Ba2SrGa2O6 (C2/m)

This crystal was modelled from Ba2SrB2O6 (C2/m; itself a constructed crystal) by replacing B by Ga.

How was it computed?
The geometry is from r2SCAN (our DFT code, 500 eV cutoff) under symmetry constraints. Single-point runs followed with the hybrid HSE06 (VASP). Values from PBEsol (our DFT code) and the machine-learned potential SevenNet-0 follow a separate relaxation.

Computing times, on virtual CPUs of a shared AMD EPYC server
Method | k-points | One run
r2SCAN (our DFT code) | 7×7×5 | 1.9 min on 1 CPU
PBEsol (our DFT code) | 7×7×5 | 65 s on 1 CPU
r2SCAN (our DFT code, second run) | 7×7×5 | 86 s on 1 CPU
TASK (VASP) | 7×7×5 | not given
HSE06 (VASP) | 4×4×3 | not given
SevenNet-0 | n/a | under 1 s on 1 CPU
One run is the wall time to compute the 11-atom cell from scratch, at fixed geometry with those k-points, plus any analysis of its bands, orbitals and charges, which differs between methods.

A machine-learned potential finds that this structure, once disturbed, distorts and gains at least 96 meV per atom.

Where are the atoms?
{"space_group": "C2/m (No. 12)", "abc_angstrom": [10.421, 6.123, 6.757], "angles": [90, 117.29, 90], "sites": [["Ga", "4i", 0.4479, 0, 0.2544], ["O", "4i", 0.2588, 0, 0.1071], ["O", "8j", 0.0571, 0.2597, 0.3152], ["Sr", "2a", 0, 0, 0], ["Ba", "4i", 0.2055, 0, 0.6668]]}

Ba has 5 O at 2.68 to 2.83 Å; Sr has 6 O at 2.45 to 2.50 Å; Ga has 3 O at 1.75 to 1.79 Å.

What does the calculation predict?
Property | r2SCAN | HSE06 | PBEsol | SevenNet-0
Band gap (eV) | 3.14 | 4.13 | 2.52 | n/a
Formation energy (eV/atom) | −2.500 | n/a | −2.338 | −2.318
Volume per atom (Å³) | 17.42 | n/a | 17.04 | 18.04
Harmonic-mean electron mass (m_e) | 0.445 | n/a | 0.420 | n/a
Highest TO phonon at Γ (cm⁻¹) | 754 | n/a | 736 | 692

In r2SCAN the gap is direct; the valence edge is mainly O p.

What is known of its stability?
At 0 K, r2SCAN finds it unstable, with imaginary vibration at the zone centre (down to 42i cm⁻¹).